Relaxed surfaces of Cu2PtAl (I-4m2)

Miller indices refer to the conventional cell with roughly a = 3.7 Å, c = 7.4 Å. A slab's termination, or an adsorbate's site, needn't be the most stable one. Unless it was free, the lattice is the bulk crystal's, which may come from another functional.

A (112) slab (7 Al, 14 Cu and 7 Pt atoms), relaxed in r2SCAN+rVV10:
28
Lattice="4.5209 0 0 0 5.3 0 0 0 27.102" pbc="T T F"
Cu 0.134 0.006 7.137
Cu 2.368 1.281 7.058
Al 2.369 3.909 7.084
Pt 0.13 2.644 7.19
Pt 2.983 0.004 9.249
Al 0.735 1.334 9.255
Cu 2.98 2.655 9.267
Cu 0.723 4.005 9.294
Cu 1.424 0.007 11.41
Cu 3.678 1.333 11.391
Pt 1.409 2.654 11.405
Al 3.673 3.99 11.403
Pt 4.382 0.02 13.551
Al 2.121 1.338 13.551
Cu 4.382 2.664 13.551
Cu 2.121 3.984 13.551
Cu 2.819 0.007 15.692
Cu 0.565 1.333 15.712
Pt 2.834 2.654 15.697
Al 0.57 3.99 15.699
Al 3.508 1.334 17.847
Cu 1.262 2.655 17.835
Cu 3.52 4.005 17.808
Pt 1.26 0.004 17.853
Pt 4.113 2.644 19.912
Cu 4.109 0.006 19.965
Cu 1.875 1.281 20.044
Al 1.874 3.909 20.018

A (213) slab (8 Al, 16 Cu and 8 Pt atoms), relaxed in r2SCAN+rVV10 with the first 12 atoms held:
32
Lattice="4.5209 0 0 1.5533 8.2348 0 0 0 24.9292" pbc="T T F"
Pt 2.968 4.557 10.565
Al 5.228 5.836 10.91
Cu 2.968 7.115 11.255
Cu 3.675 0.16 11.601
Pt 1.414 1.439 11.946
Al 3.675 2.718 12.292
Cu 1.414 3.997 12.637
Cu 3.675 5.276 12.983
Pt 1.414 6.555 13.328
Al 3.675 7.835 13.674
Cu 4.382 0.879 14.019
Cu 2.121 2.158 14.365
Cu 0.096 0.059 7.323
Cu 2.35 1.271 7.534
Pt 4.636 2.55 7.891
Al 2.355 3.775 8.122
Cu 4.622 5.108 8.484
Cu 2.323 6.307 8.696
Pt 4.566 7.608 9.181
Al 0.768 0.677 9.554
Cu 3.002 1.981 9.908
Cu 0.712 3.296 10.266
Pt 4.376 3.436 14.703
Al 2.089 4.703 15.03
Cu 4.332 6.003 15.317
Cu 2.115 7.345 15.753
Pt 2.817 0.326 16.177
Al 0.521 1.577 16.466
Cu 2.741 2.859 16.784
Cu 5.012 4.071 17.159
Pt 2.723 5.404 17.321
Al 5.01 6.588 17.627

A (101) slab (5 Al, 10 Cu and 5 Pt atoms), relaxed in r2SCAN+rVV10 with the first 8 atoms held:
20
Lattice="3.7477 0 0 -1.8738 4.1143 0 0 0 30.068" pbc="T T F"
Pt 0 1.554 12.115
Al 1.874 3.184 12.949
Cu 1.874 0.701 13.783
Cu 0 2.331 14.617
Pt 1.874 3.961 15.451
Al 1.874 1.478 16.285
Cu 0 3.108 17.119
Cu 0 0.624 17.953
Cu 0 0.098 7.291
Cu 1.874 1.691 7.911
Pt 0 3.306 8.756
Al 0 0.848 9.605
Cu 1.874 2.455 10.461
Cu 0 4.046 11.256
Pt 1.874 2.264 18.798
Al 0 3.868 19.653
Cu 0 1.353 20.397
Cu 1.874 3.026 21.345
Pt 1.874 0.53 22.159
Al 0 2.119 22.809

A (111) slab (18 Al, 36 Cu and 18 Pt atoms), relaxed in r2SCAN+rVV10:
72
Lattice="5.3 0 0 0 15.5803 0 0 0 25.4338" pbc="T T F"
Cu 0.051 15.524 7.193
Pt 2.693 15.484 7.271
Cu 4.109 13.384 7.692
Cu 1.301 5.584 7.822
Al 1.419 13.398 7.75
Al 3.958 5.554 7.898
Cu 2.567 3.463 8.343
Pt 5.239 3.504 8.414
Cu 0.033 11.309 8.362
Pt 2.7 11.339 8.43
Cu 1.287 1.342 8.872
Al 3.953 1.335 8.901
Cu 4.06 9.139 8.868
Al 1.408 9.167 8.916
Cu 0.024 7.012 9.503
Pt 2.667 7.004 9.471
Cu 2.645 14.716 9.693
Pt 5.296 14.731 9.665
Al 1.281 4.748 10.219
Al 3.992 12.545 10.24
Cu 3.888 4.719 10.289
Cu 1.311 12.549 10.27
Pt 2.597 2.52 10.839
Pt 0.006 10.337 10.838
Cu 5.256 2.527 10.861
Cu 2.658 10.351 10.859
Cu 1.33 8.153 11.43
Al 3.973 8.164 11.404
Al 1.299 0.384 11.503
Cu 3.947 0.391 11.502
Cu 2.621 6.007 12.056
Pt 5.274 5.993 12.052
Cu -0.001 13.799 12.135
Pt 2.656 13.782 12.132
Cu 1.289 3.814 12.717
Al 3.92 3.814 12.717
Al 1.31 11.605 12.717
Cu 3.983 11.605 12.717
Cu -0.001 9.41 13.299
Pt 2.656 9.427 13.302
Cu 2.621 1.622 13.378
Pt 5.274 1.636 13.382
Al 1.299 7.245 13.931
Cu 3.947 7.238 13.931
Al 3.973 15.045 14.03
Cu 1.33 15.056 14.004
Pt 2.597 5.108 14.595
Cu 5.256 5.101 14.573
Pt 0.006 12.872 14.596
Cu 2.658 12.858 14.575
Cu 3.888 2.91 15.145
Al 1.281 2.88 15.214
Cu 1.311 10.66 15.164
Al 3.992 10.664 15.194
Cu 2.645 8.493 15.74
Pt 5.296 8.478 15.769
Cu 0.024 0.616 15.931
Pt 2.667 0.625 15.963
Al 3.953 6.294 16.533
Al 1.408 14.042 16.518
Cu 1.287 6.286 16.562
Cu 4.06 14.07 16.566
Pt 5.239 4.125 17.02
Pt 2.7 11.87 17.004
Cu 2.567 4.165 17.091
Cu 0.033 11.9 17.072
Al 3.958 2.075 17.536
Cu 1.301 2.045 17.612
Al 1.419 9.811 17.684
Cu 4.109 9.825 17.742
Cu 0.051 7.685 18.241
Pt 2.693 7.725 18.163
